Crystal record: Y3Ni3Mg2N2 (R-3m)

Y3Ni3Mg2N2 was derived from Sc3ZnN (Pm-3m; itself a constructed crystal) by making a 2 + 2 superlattice of Sc and Y (111) planes (on the ordered crystal's own axes), then replacing Sc by Ni, then replacing Zn by Mg.

Method
The geometry is from r2SCAN (our DFT code, 500 eV cutoff) under symmetry constraints. Single-point runs followed with the hybrid HSE06 (our DFT code). Values from PBEsol (our DFT code) follow a separate relaxation.

Computing times, on virtual CPUs of a shared Intel Xeon server
Method | k-points | One run
r2SCAN (our DFT code) | 6×6×6 | 2 min on 2 CPUs
r2SCAN (VASP) | 6×6×6 | not given
PBEsol (our DFT code) | 6×6×6 | 90 s on 2 CPUs
r2SCAN (our DFT code, second run) | 6×6×6 | 2 min on 2 CPUs
HSE06 (our DFT code) | 6×6×6 | 2.1 min on 16 CPUs
PBEsol+DMFT (w2dynamics) | 6×6×6 | not given
One run is the wall time to compute the 20-atom cell from scratch, at fixed geometry with those k-points, plus any analysis of its bands, orbitals and charges, which differs between methods. DMFT's k-points and times are for primitive cells, which can have fewer atoms, and one run covers its bands and all the iterations of its loop.

A machine-learned potential finds that this structure, once disturbed, distorts and gains at least 80 meV per atom. The properties listed below are for a state with no moment on Ni. HSE06 tends to make a metal's bands too wide and its moments too large, so a GGA is often nearer to measurement. The density of states is a broadened average over interpolated bands, and can be 20% or more from the value at the Fermi level itself.

Structure
data_Y3Ni3Mg2N2
_symmetry_space_group_name_H-M 'R-3m'
_symmetry_Int_Tables_number 166
_cell_length_a 6.583
_cell_length_b 6.583
_cell_length_c 26.803
_cell_angle_alpha 90
_cell_angle_beta 90
_cell_angle_gamma 120
loop_
_atom_site_label
_atom_site_fract_x
_atom_site_fract_y
_atom_site_fract_z
N1 0 0 0.5
N2 0 0 0.2731
N3 0 0 0
Y1 0.0014 0.5007 0.1108
Ni1 0.2845 0.1422 0.037
Mg1 0 0 0.1171
Mg2 0 0 0.3495

Properties
Property | Method and value
Formation energy (eV/atom) | r2SCAN gives −0.400, PBEsol gives −0.404
Volume per atom (Å³) | r2SCAN gives 16.77, PBEsol gives 16.25
Density of states within 0.4 eV of E_F (states/eV per atom) | r2SCAN gives 0.48, HSE06 gives 0.33, PBEsol gives 0.56
Highest phonon at Γ (cm⁻¹) | PBEsol gives 561

It has no band gap in r2SCAN, and the states at the Fermi level are mainly Y d and Ni d. It has none in HSE06 either. Dynamical mean-field theory (PBEsol+DMFT in w2dynamics; U = 8.9 eV and J = 0.93 eV on Ni d; a static U of 6 eV on N p) describes the paramagnet at 600 K. Such results depend on U and J, and some true Mott insulators stay metals. The paramagnet is a Fermi liquid. It has a mass enhancement of 1.1 and no large unscreened d moment.

Stability
At 0 K, PBEsol finds it unstable against strain.